Relaxed structures from a DFT study of interstitial O in amorphous In-Ga-Zn oxide (In:Ga:Zn = 1:1:2)

They can include metastable forms and reference structures, such as a clean host or a free molecule. Learned potentials proposed many of the starting structures, and made any amorphous part.

A periodic cell (Ga18In18O91Zn36), relaxed in r2SCAN:
163
Lattice="12.7859 0 0 0 12.7859 0 0 0 12.7859" pbc="T T T"
O 5.933 6.313 0.018
O 11.041 7.56 0.018
In 4.887 10.261 0.14
Ga 12.687 8.422 0.152
Zn 11.127 11.467 0.27
O 12.698 10.258 0.427
O 2.942 5.56 0.499
O 4.896 12.327 0.488
In 11.53 2.279 0.563
Zn 8.508 3.139 0.652
Zn 7.26 7.641 0.742
O 6.884 9.669 0.691
O 9.693 10.223 0.71
In 10.47 5.565 0.899
O 6.657 2.624 0.982
O 7.963 12.609 1.004
In 0.991 5.477 1.159
O 1.503 12.693 1.19
O 11.185 0.308 1.323
Ga 1.31 10.889 1.415
Ga 8.137 10.863 1.446
Zn 6.311 0.685 1.513
O 0.808 7.583 1.479
O 3.082 10.334 1.469
O 10.143 3.489 1.611
O 8.941 6.997 1.642
Zn 10.069 8.577 1.627
In 4.488 6.453 1.665
O 0.335 2.538 1.931
O 11.905 5.607 2.401
Zn 4.106 11.871 2.43
O 6.286 7.307 2.538
O 4.776 4.652 2.662
In 1.465 1.065 2.949
Zn 6.317 3.524 2.86
O 1.657 4.697 3.028
Ga 10.947 0.368 3.098
Zn 12.439 7.289 3.134
O 5.553 0.174 3.235
O 3.224 2.148 3.161
Zn 12.561 3.861 3.218
Zn 7.939 6.224 3.153
O 3.243 7.307 3.217
O 11.153 8.695 3.212
O 0.979 10.307 3.151
O 8.06 10.282 3.225
O 7.98 4.354 3.318
Ga 3.32 3.925 3.441
In 3.002 9.329 3.408
O 4.985 10.175 3.409
Zn 9.674 3.497 3.538
O 9.559 1.442 3.639
In 6.505 8.807 3.913
Ga 12.124 10.063 3.926
O 10.794 11.444 3.893
O 2.839 12.473 3.93
O 12.466 0.864 4.065
Zn 2.093 6.187 4.292
Ga 4.276 1.12 4.452
O 5.58 2.584 4.49
O 11.249 3.898 4.581
Ga 9.133 10.874 4.574
Zn 6.052 11.578 4.675
O 8.087 7.398 4.763
O 0.333 6.671 4.913
O 3.136 4.682 5.201
Ga 8.981 1.18 5.334
Zn 11.497 5.509 5.522
O 2.895 9.63 5.489
O 8.238 12.285 5.468
O 12.538 9.609 5.665
O 6.764 9.96 5.654
Zn 2.969 11.566 5.7
O 4.842 12.489 5.84
Ga 12.229 1.03 5.851
O 5.088 7.394 5.877
O 3.354 1.758 6.009
O 8.104 2.603 6.042
Ga 6.29 2.89 6.088
Zn 6.938 6.7 6.141
Zn 9.383 8.109 6.082
O 9.697 10.035 6.126
Zn 4.351 5.683 6.304
O 10.473 1.196 6.446
O 6.412 4.806 6.397
O 10.993 7.173 6.64
In 0.39 7.894 6.626
Ga 3.769 8.515 6.634
O 0.538 2.219 6.742
O 0.061 12.376 6.767
In 2.478 3.393 6.856
In 11.634 10.774 7.091
Zn 8.941 3.863 7.236
O 10.706 4.557 7.2
O 2.38 7.412 7.169
Zn 8.496 11.386 7.271
Ga 6.561 9.315 7.357
O 7.74 7.85 7.534
In 4.289 0.661 7.644
O 0.978 4.703 7.622
O 2.661 11.92 7.649
O 5.709 2.304 7.739
O 7.129 4.771 7.728
O 4.821 9.269 7.948
Zn 1.258 0.688 7.987
O 3.852 4.853 7.985
In 12.206 3.364 8.094
O 10.224 11.576 8.367
In 9.961 0.872 8.487
O 0.312 9.912 8.483
O 7.355 10.473 8.52
O 7.914 0.309 8.586
O 2.761 1.994 8.594
In 11.003 6.167 8.551
O 0.069 7.156 8.735
In 2.134 5.976 8.784
O 9.119 2.776 8.882
Ga 1.729 11.035 9.018
O 11.801 1.539 9.124
Zn 5.434 4.806 9.163
In 7.095 2.141 9.279
Zn 7.806 7.255 9.38
O 5.125 12.46 9.352
Zn 4.555 10.47 9.453
Ga 6.939 11.861 9.729
O 9.433 6.199 9.843
Ga 12.547 8.696 9.776
O 1.067 12.562 9.805
O 11.533 4.372 9.856
O 6.189 6.389 9.973
O 10.771 9.011 10.062
O 2.808 10.106 10.125
Ga 3.103 2.702 10.235
Zn 10.111 10.841 10.205
O 1.918 4.141 10.442
O 3.208 6.754 10.365
Ga 12.366 0.509 10.559
O 7.267 3.816 10.583
In 9.546 3.911 10.628
O 4.599 3.749 10.746
O 8.395 11.532 10.942
O 5.825 10.589 10.958
O 6.663 1.119 11.132
Zn 0.161 3.865 11.113
Zn 5.08 7.285 11.213
Zn 9.897 7.697 11.25
Zn 2.613 8.479 11.179
O 11.133 12.159 11.223
O 8.001 8.012 11.335
O 0.701 8.31 11.282
Zn 4.875 0.219 11.402
O 3.312 1.397 11.504
Zn 3.304 5.147 11.521
Zn 7.24 5.58 11.572
Zn 7.585 9.843 11.556
O 0.154 1.822 11.76
Zn 6.009 2.933 11.936
Zn 8.515 0.47 12.023
O 9.629 2.133 11.983
O 8.922 4.925 12.375
O 4.136 8.44 12.386
Zn 1.796 0.972 12.481
O 12.269 4.553 12.738

A periodic cell (Ga18In18O91Zn36), relaxed in HSE06:
163
Lattice="12.7859 0 0 0 12.7859 0 0 0 12.7859" pbc="T T T"
O 5.933 6.32 0.024
O 11.045 7.565 0.008
Ga 12.69 8.423 0.136
In 4.893 10.262 0.145
Zn 11.147 11.457 0.277
O 12.721 10.252 0.44
O 2.956 5.577 0.503
O 4.892 12.312 0.495
In 11.523 2.252 0.578
Zn 8.515 3.152 0.647
Zn 7.261 7.646 0.741
O 6.886 9.677 0.688
O 9.703 10.222 0.718
In 10.491 5.567 0.882
O 6.663 2.618 0.984
O 7.958 12.6 1.002
In 1.007 5.5 1.158
O 1.525 12.679 1.21
O 11.192 0.296 1.342
Ga 1.324 10.876 1.438
Ga 8.15 10.861 1.44
Zn 6.311 0.675 1.518
O 0.803 7.582 1.463
O 3.092 10.321 1.484
O 10.162 3.493 1.593
O 8.95 6.995 1.629
Zn 10.084 8.572 1.628
In 4.501 6.43 1.683
O 0.318 2.512 1.941
O 11.903 5.619 2.39
Zn 4.094 11.884 2.429
O 6.284 7.315 2.539
O 4.765 4.641 2.677
Zn 6.314 3.518 2.868
In 1.462 1.06 2.953
O 1.655 4.7 3.012
Ga 10.969 0.363 3.115
Zn 7.949 6.23 3.145
Zn 12.441 7.292 3.126
O 5.54 0.182 3.24
O 3.205 2.149 3.18
Zn 12.549 3.873 3.191
O 3.241 7.305 3.203
O 11.168 8.704 3.214
O 0.992 10.286 3.166
O 8.086 10.288 3.222
O 7.982 4.356 3.286
Ga 3.304 3.921 3.448
In 3.034 9.319 3.41
O 5.005 10.169 3.4
Zn 9.671 3.489 3.519
O 9.578 1.434 3.644
In 6.545 8.829 3.883
Ga 12.139 10.059 3.941
O 10.814 11.442 3.907
O 2.835 12.481 3.934
O 12.48 0.862 4.083
Zn 2.089 6.184 4.284
Ga 4.27 1.125 4.461
O 5.577 2.583 4.505
O 11.24 3.908 4.563
Ga 9.149 10.882 4.577
Zn 6.015 11.566 4.67
O 8.077 7.402 4.758
O 0.331 6.672 4.914
O 3.111 4.672 5.205
Ga 8.994 1.182 5.334
Zn 11.488 5.5 5.521
O 2.927 9.632 5.476
O 8.268 12.287 5.473
O 6.757 9.955 5.64
O 12.534 9.602 5.685
Zn 2.966 11.566 5.702
O 4.833 12.501 5.842
Ga 12.234 1.04 5.864
O 5.056 7.37 5.897
O 3.354 1.769 6.022
O 8.115 2.606 6.027
Ga 6.305 2.888 6.092
Zn 6.91 6.721 6.128
Zn 9.369 8.111 6.093
O 9.705 10.034 6.124
Zn 4.354 5.648 6.293
O 10.479 1.213 6.449
O 6.43 4.802 6.409
O 10.975 7.152 6.639
In 0.361 7.877 6.623
Ga 3.759 8.509 6.639
O 0.533 2.224 6.768
O 0.05 12.381 6.772
In 2.477 3.389 6.874
In 11.639 10.782 7.096
Zn 8.946 3.854 7.241
O 10.722 4.544 7.216
O 2.349 7.437 7.18
Ga 6.552 9.327 7.345
Zn 8.507 11.384 7.27
O 7.719 7.859 7.526
In 4.294 0.671 7.638
O 2.655 11.932 7.648
O 5.732 2.297 7.741
O 0.99 4.687 7.661
O 7.124 4.769 7.71
O 4.818 9.269 7.939
Zn 1.273 0.693 7.983
O 3.844 4.853 7.983
In 12.21 3.366 8.119
O 10.23 11.593 8.355
In 9.958 0.882 8.473
O 0.292 9.934 8.499
O 7.338 10.491 8.501
O 7.927 0.323 8.597
O 2.782 1.996 8.6
In 10.998 6.156 8.551
O 0.042 7.164 8.722
In 2.144 5.989 8.767
O 9.11 2.778 8.889
Ga 1.713 11.05 9.012
O 11.772 1.554 9.144
Zn 5.418 4.802 9.172
In 7.097 2.14 9.286
O 5.131 12.466 9.321
Zn 7.799 7.245 9.369
Zn 4.552 10.489 9.436
Ga 6.94 11.874 9.716
O 9.435 6.209 9.829
Ga 12.533 8.7 9.769
O 1.053 12.576 9.795
O 11.521 4.366 9.87
O 6.19 6.372 9.979
O 10.767 9.021 10.065
O 2.803 10.121 10.096
Ga 3.105 2.685 10.249
Zn 10.116 10.857 10.195
O 3.192 6.74 10.359
O 1.915 4.105 10.469
Ga 12.355 0.512 10.557
O 7.274 3.794 10.605
In 9.545 3.892 10.635
O 4.595 3.737 10.751
O 8.391 11.531 10.927
O 5.811 10.637 10.959
O 6.651 1.109 11.119
Zn 0.151 3.86 11.13
Zn 2.612 8.492 11.142
Zn 5.079 7.275 11.217
Zn 9.885 7.708 11.242
O 11.15 12.146 11.229
O 7.988 8.025 11.319
O 0.697 8.325 11.266
Zn 4.872 0.189 11.395
O 3.308 1.374 11.506
Zn 3.278 5.134 11.521
Zn 7.558 9.853 11.543
Zn 7.243 5.576 11.572
O 0.137 1.807 11.778
Zn 6.005 2.913 11.938
Zn 8.496 0.465 12.02
O 9.628 2.127 11.987
O 4.141 8.48 12.334
O 8.946 4.931 12.361
Zn 1.788 0.966 12.492
O 12.302 4.583 12.75

A periodic cell (Ga18In18O91Zn36, charge -1, net moment 1 μB), relaxed in r2SCAN:
163
Lattice="12.7859 0 0 0 12.7859 0 0 0 12.7859" pbc="T T T"
O 5.898 6.273 0.027
O 11.02 7.596 0.027
In 4.871 10.275 0.114
Ga 12.665 8.443 0.157
Zn 11.074 11.443 0.28
O 12.678 10.274 0.431
In 11.475 2.201 0.536
O 2.94 5.587 0.484
O 4.852 12.335 0.453
O 6.825 9.72 0.735
Zn 7.262 7.661 0.814
O 9.64 10.236 0.777
In 10.499 5.59 0.884
O 6.58 2.627 0.984
Zn 8.359 3.442 0.98
O 7.934 12.628 1.017
In 0.99 5.546 1.137
O 1.532 12.693 1.199
O 11.181 0.26 1.361
Ga 1.286 10.896 1.421
Zn 6.265 0.69 1.476
O 0.799 7.638 1.503
O 3.058 10.326 1.484
Ga 8.076 10.885 1.513
O 10.202 3.482 1.595
Zn 10.021 8.572 1.643
In 4.491 6.432 1.667
O 8.966 6.957 1.723
O 0.292 2.497 1.915
O 11.909 5.638 2.396
Zn 4.058 11.825 2.429
O 6.272 7.277 2.562
O 4.718 4.627 2.681
Zn 6.218 3.473 2.92
O 7.989 4.27 2.941
In 1.446 1.061 2.959
O 1.602 4.699 2.983
Ga 10.934 0.358 3.133
Zn 12.498 3.86 3.147
Zn 12.398 7.312 3.148
O 5.509 0.101 3.185
O 3.216 2.136 3.184
Zn 7.913 6.172 3.18
O 3.226 7.287 3.228
O 11.118 8.711 3.231
O 0.942 10.325 3.159
O 7.956 10.345 3.288
Ga 3.233 3.919 3.415
In 2.938 9.308 3.422
Zn 9.673 3.468 3.526
O 4.931 10.094 3.483
O 9.551 1.442 3.662
Ga 12.087 10.077 3.944
O 10.765 11.45 3.94
O 2.824 12.472 3.952
O 12.459 0.861 4.092
In 6.307 8.599 4.143
Zn 2.029 6.184 4.276
Ga 4.294 1.079 4.455
O 5.732 2.374 4.474
O 11.216 3.931 4.554
Ga 9.079 10.878 4.602
Zn 6.038 11.489 4.622
O 8.035 7.235 4.828
O 0.296 6.685 4.926
O 3.041 4.683 5.165
Ga 8.976 1.216 5.371
Zn 11.479 5.513 5.538
O 2.83 9.63 5.505
O 8.253 12.319 5.524
O 6.155 4.828 5.579
O 12.522 9.615 5.676
O 6.793 9.949 5.681
Zn 2.979 11.554 5.719
O 5.12 7.5 5.815
O 4.857 12.45 5.826
Ga 12.243 1.027 5.884
O 3.439 1.792 6.013
O 8.171 2.723 5.997
Ga 6.345 3.048 6.049
Zn 4.45 5.669 6.052
Zn 9.34 8.095 6.08
O 9.685 10.019 6.131
Zn 7.115 6.317 6.3
O 10.487 1.209 6.466
In 0.36 7.903 6.644
Ga 3.758 8.517 6.619
O 0.587 2.21 6.75
O 10.965 7.164 6.673
O 0.071 12.369 6.795
In 2.538 3.418 6.86
In 11.614 10.781 7.098
O 10.8 4.535 7.218
O 2.354 7.447 7.167
Zn 8.979 3.93 7.284
Zn 8.475 11.381 7.283
Ga 6.556 9.262 7.368
O 7.749 7.83 7.45
In 4.373 0.693 7.622
O 5.779 2.418 7.717
O 1.03 4.689 7.666
O 2.692 11.942 7.66
O 7.461 5.074 7.784
O 3.936 4.936 7.862
O 4.807 9.259 7.947
Zn 1.312 0.697 7.99
In 12.265 3.343 8.135
O 10.211 11.578 8.378
In 9.968 0.874 8.505
O 0.295 9.933 8.507
O 7.344 10.454 8.516
O 7.916 0.308 8.625
O 2.831 2.011 8.587
In 11.049 6.129 8.59
In 2.215 5.999 8.74
O 0.076 7.171 8.75
O 9.145 2.775 8.89
Zn 7.835 6.704 9.025
Ga 1.732 11.047 9.014
O 11.829 1.511 9.12
Zn 5.452 4.831 9.104
In 7.12 2.162 9.292
Zn 4.562 10.477 9.438
O 5.151 12.477 9.353
Ga 6.958 11.826 9.749
Ga 12.533 8.705 9.793
O 1.108 12.583 9.815
O 11.538 4.338 9.889
O 9.483 6.212 9.902
O 6.202 6.406 9.968
O 10.759 9.017 10.091
O 2.813 10.111 10.115
Ga 3.13 2.715 10.238
Zn 10.099 10.848 10.217
O 3.24 6.761 10.35
O 1.944 4.139 10.456
Ga 12.385 0.497 10.567
O 7.306 3.856 10.59
O 4.629 3.773 10.701
In 9.557 3.83 10.708
O 5.843 10.556 10.937
O 8.391 11.497 10.982
O 6.676 1.155 11.147
Zn 0.188 3.867 11.14
Zn 5.119 7.302 11.23
Zn 9.83 7.728 11.249
Zn 2.615 8.476 11.158
O 11.189 12.109 11.23
O 0.701 8.323 11.294
Zn 4.889 0.262 11.388
O 3.323 1.427 11.519
Zn 3.342 5.158 11.513
Zn 7.325 5.725 11.578
Zn 7.584 9.789 11.611
O 7.981 7.924 11.684
O 0.167 1.818 11.768
O 9.752 2.043 11.902
Zn 6.054 3.005 11.929
Zn 8.5 0.515 12.061
O 8.918 4.914 12.425
O 4.128 8.454 12.369
Zn 1.809 0.988 12.494
O 12.298 4.641 12.717

A periodic cell (Ga18In18O91Zn36, charge -1, net moment 1 μB), relaxed in HSE06:
163
Lattice="12.7859 0 0 0 12.7859 0 0 0 12.7859" pbc="T T T"
O 5.912 6.262 0.022
O 11.034 7.619 -0.001
Ga 12.677 8.457 0.131
In 4.892 10.274 0.16
Zn 11.087 11.419 0.278
O 12.716 10.29 0.425
O 4.832 12.334 0.414
O 2.987 5.588 0.505
In 11.427 2.129 0.556
O 6.84 9.708 0.732
In 10.556 5.604 0.844
Zn 7.286 7.638 0.789
O 9.654 10.221 0.767
O 6.601 2.607 0.993
Zn 8.367 3.482 0.983
O 7.928 12.598 1.038
In 1.043 5.598 1.15
O 1.696 12.686 1.272
O 11.223 0.213 1.4
Zn 6.259 0.656 1.494
O 0.806 7.665 1.48
O 3.071 10.332 1.497
Ga 1.292 10.882 1.456
Ga 8.099 10.856 1.512
O 10.232 3.494 1.567
Zn 10.05 8.565 1.649
In 4.539 6.392 1.698
O 9.004 6.943 1.682
O 0.266 2.471 1.895
Zn 3.819 12.083 2.239
O 11.927 5.662 2.383
O 6.319 7.24 2.55
O 4.742 4.612 2.732
Zn 6.233 3.428 2.924
O 8.001 4.257 2.945
In 1.404 1.099 3.001
O 1.617 4.696 2.975
O 5.378 0.074 3.135
Zn 12.497 3.885 3.099
Zn 12.427 7.325 3.14
Ga 10.936 0.329 3.165
O 3.184 2.146 3.196
Zn 7.972 6.167 3.152
O 3.225 7.279 3.189
O 11.149 8.719 3.229
O 0.956 10.31 3.177
O 8.04 10.267 3.272
Ga 3.241 3.921 3.442
In 3.032 9.306 3.399
O 5.015 9.981 3.435
Zn 9.696 3.452 3.503
O 9.562 1.431 3.658
Ga 12.105 10.074 3.964
O 10.773 11.436 3.97
O 2.749 12.51 3.975
O 12.437 0.885 4.119
In 6.457 8.625 4.071
Zn 2.049 6.185 4.27
Ga 4.274 1.079 4.459
O 5.719 2.356 4.484
O 11.228 3.939 4.529
Ga 9.072 10.868 4.63
Zn 5.84 11.417 4.553
O 8.096 7.271 4.787
O 0.315 6.687 4.924
O 3.035 4.681 5.186
Ga 8.996 1.216 5.37
Zn 11.498 5.5 5.535
O 2.889 9.631 5.466
O 8.316 12.322 5.546
O 6.805 9.98 5.649
O 12.531 9.613 5.697
Zn 2.909 11.561 5.71
O 6.172 4.792 5.833
O 5.131 7.458 5.826
O 4.806 12.448 5.813
Ga 12.235 1.051 5.908
O 3.443 1.816 6.029
O 8.159 2.695 5.994
Ga 6.331 2.97 6.065
Zn 4.427 5.653 6.116
Zn 9.365 8.097 6.1
Zn 7.043 6.461 6.233
O 9.704 10.018 6.153
O 10.49 1.266 6.484
In 0.353 7.892 6.636
Ga 3.781 8.513 6.598
O 10.982 7.145 6.671
O 0.577 2.221 6.783
O 0.045 12.379 6.795
In 2.526 3.415 6.888
In 11.613 10.785 7.101
O 10.805 4.528 7.227
O 2.351 7.47 7.166
Zn 8.984 3.905 7.255
Ga 6.565 9.315 7.338
Zn 8.489 11.404 7.301
O 7.754 7.887 7.451
In 4.349 0.679 7.614
O 2.66 11.951 7.65
O 5.781 2.356 7.735
O 1.026 4.682 7.703
O 7.438 5.044 7.738
O 3.884 4.925 7.904
O 4.823 9.268 7.919
Zn 1.304 0.701 7.997
In 12.257 3.352 8.161
O 10.227 11.607 8.376
In 9.965 0.894 8.501
O 0.28 9.944 8.507
O 7.326 10.492 8.509
O 2.829 2.005 8.598
In 11.04 6.123 8.585
O 7.933 0.323 8.655
In 2.194 6.027 8.733
O 0.058 7.173 8.742
O 9.128 2.782 8.893
Zn 7.797 6.771 9.002
Ga 1.717 11.051 9.005
O 11.805 1.534 9.151
Zn 5.379 4.832 9.153
In 7.114 2.159 9.302
O 5.136 12.471 9.329
Zn 4.573 10.467 9.431
O 9.451 6.239 9.842
Ga 12.523 8.711 9.781
Ga 6.949 11.845 9.756
O 1.082 12.581 9.805
O 11.509 4.336 9.908
O 6.199 6.384 9.96
O 10.757 9.029 10.082
O 2.813 10.111 10.07
Zn 10.101 10.865 10.208
Ga 3.112 2.696 10.253
O 3.219 6.743 10.353
O 1.925 4.1 10.491
Ga 12.375 0.496 10.57
O 7.31 3.822 10.623
O 4.612 3.748 10.721
In 9.549 3.786 10.717
O 5.834 10.594 10.947
O 8.387 11.491 10.979
O 6.653 1.129 11.132
Zn 2.625 8.493 11.132
Zn 0.162 3.869 11.168
Zn 5.122 7.284 11.246
Zn 9.823 7.735 11.227
O 11.196 12.104 11.24
Zn 4.848 0.234 11.348
O 0.706 8.354 11.272
O 3.288 1.41 11.529
Zn 3.299 5.142 11.52
Zn 7.338 5.707 11.559
O 7.97 7.927 11.646
Zn 7.556 9.79 11.596
O 0.132 1.798 11.805
O 9.736 2.014 11.92
Zn 6.046 2.966 11.94
Zn 8.459 0.489 12.065
O 4.146 8.497 12.325
O 8.961 4.918 12.401
Zn 1.78 1.031 12.552
O 12.369 4.762 12.706

A periodic cell (Ga18In18O91Zn36, charge -1, net moment 1 μB), relaxed in HSE06:
163
Lattice="12.7859 0 0 0 12.7859 0 0 0 12.7859" pbc="T T T"
O 5.911 6.267 0.026
O 11.029 7.605 -0.001
Ga 12.675 8.44 0.134
In 4.882 10.275 0.125
Zn 11.101 11.418 0.282
O 12.707 10.263 0.442
O 2.975 5.592 0.506
O 4.853 12.32 0.455
In 11.44 2.142 0.553
O 6.831 9.715 0.729
Zn 7.277 7.65 0.785
O 9.652 10.223 0.766
In 10.545 5.597 0.85
O 6.597 2.62 0.999
Zn 8.357 3.492 0.989
O 7.935 12.607 1.028
In 1.03 5.573 1.154
O 1.55 12.678 1.227
O 11.178 0.228 1.383
Ga 1.301 10.878 1.448
Zn 6.269 0.669 1.496
O 0.8 7.641 1.484
O 3.072 10.315 1.496
Ga 8.096 10.866 1.499
O 10.218 3.491 1.567
Zn 10.049 8.565 1.641
In 4.526 6.401 1.692
O 8.989 6.95 1.679
O 0.265 2.467 1.909
O 11.915 5.647 2.392
Zn 4.028 11.861 2.418
O 6.293 7.28 2.551
O 4.734 4.623 2.727
Zn 6.23 3.446 2.933
In 1.44 1.063 2.966
O 7.996 4.279 2.953
O 1.616 4.691 2.982
Zn 12.5 3.869 3.115
Zn 12.415 7.315 3.138
O 5.487 0.104 3.196
Ga 10.954 0.342 3.153
O 3.194 2.141 3.202
Zn 7.956 6.192 3.155
O 3.224 7.279 3.203
O 11.143 8.717 3.229
O 0.962 10.296 3.176
O 8.018 10.289 3.27
Ga 3.243 3.916 3.445
In 2.992 9.293 3.417
Zn 9.691 3.458 3.501
O 4.966 10.084 3.458
O 9.573 1.435 3.659
In 6.425 8.68 4.049
Ga 12.108 10.069 3.959
O 10.783 11.439 3.953
O 2.808 12.485 3.958
O 12.469 0.862 4.107
Zn 2.043 6.177 4.274
Ga 4.284 1.09 4.467
O 5.692 2.402 4.502
O 11.223 3.93 4.537
Ga 9.094 10.872 4.606
Zn 5.974 11.499 4.63
O 8.079 7.31 4.773
O 0.309 6.685 4.925
O 3.039 4.679 5.189
Ga 8.989 1.207 5.359
Zn 11.495 5.498 5.533
O 2.874 9.629 5.483
O 8.281 12.313 5.514
O 12.522 9.609 5.697
O 6.791 9.974 5.658
Zn 2.957 11.558 5.718
O 6.179 4.812 5.839
O 5.12 7.471 5.824
O 4.829 12.467 5.842
Ga 12.242 1.044 5.893
O 3.419 1.8 6.033
O 8.156 2.684 5.996
Ga 6.333 2.992 6.079
Zn 4.426 5.659 6.118
Zn 9.36 8.105 6.089
O 9.701 10.03 6.139
Zn 7.037 6.486 6.213
O 10.487 1.227 6.465
In 0.347 7.889 6.637
Ga 3.771 8.511 6.609
O 10.97 7.145 6.666
O 0.569 2.22 6.779
O 0.055 12.378 6.792
In 2.522 3.414 6.885
In 11.621 10.79 7.103
Zn 8.991 3.903 7.245
O 10.809 4.527 7.223
O 2.344 7.464 7.17
Ga 6.553 9.308 7.348
Zn 8.493 11.391 7.285
O 7.752 7.891 7.451
In 4.348 0.694 7.631
O 5.775 2.381 7.748
O 1.024 4.68 7.701
O 7.458 5.052 7.725
O 2.67 11.947 7.66
O 3.883 4.923 7.903
O 4.813 9.268 7.929
Zn 1.307 0.7 7.99
In 12.257 3.35 8.162
O 10.222 11.602 8.369
In 9.96 0.892 8.49
O 0.279 9.947 8.515
O 7.321 10.497 8.499
O 7.928 0.326 8.642
O 2.825 2.01 8.602
In 11.032 6.123 8.581
In 2.191 6.02 8.735
O 0.05 7.174 8.738
O 9.128 2.783 8.886
Zn 7.794 6.756 8.99
Ga 1.715 11.057 9.013
O 11.797 1.53 9.141
Zn 5.369 4.823 9.161
In 7.117 2.16 9.305
O 5.141 12.482 9.339
Zn 4.562 10.488 9.425
Ga 6.951 11.849 9.747
O 9.446 6.234 9.841
Ga 12.519 8.709 9.783
O 1.079 12.589 9.805
O 11.509 4.34 9.904
O 6.196 6.379 9.956
O 10.752 9.025 10.082
O 2.81 10.12 10.084
Zn 10.102 10.863 10.205
Ga 3.111 2.691 10.261
O 3.217 6.739 10.351
O 1.923 4.099 10.492
Ga 12.366 0.501 10.567
O 7.308 3.827 10.618
O 4.608 3.748 10.731
In 9.549 3.789 10.714
O 5.833 10.592 10.938
O 8.386 11.494 10.97
O 6.662 1.137 11.14
Zn 2.62 8.488 11.126
Zn 0.159 3.861 11.165
Zn 5.119 7.279 11.239
Zn 9.819 7.729 11.227
O 11.202 12.094 11.237
O 0.702 8.341 11.271
Zn 4.87 0.237 11.386
O 3.298 1.398 11.529
Zn 3.291 5.142 11.524
Zn 7.338 5.714 11.557
O 7.966 7.93 11.643
Zn 7.559 9.795 11.593
O 0.133 1.806 11.79
O 9.753 2.016 11.9
Zn 6.05 2.975 11.943
Zn 8.478 0.496 12.063
O 4.141 8.489 12.319
O 8.955 4.919 12.399
Zn 1.781 0.992 12.521
O 12.354 4.733 12.714
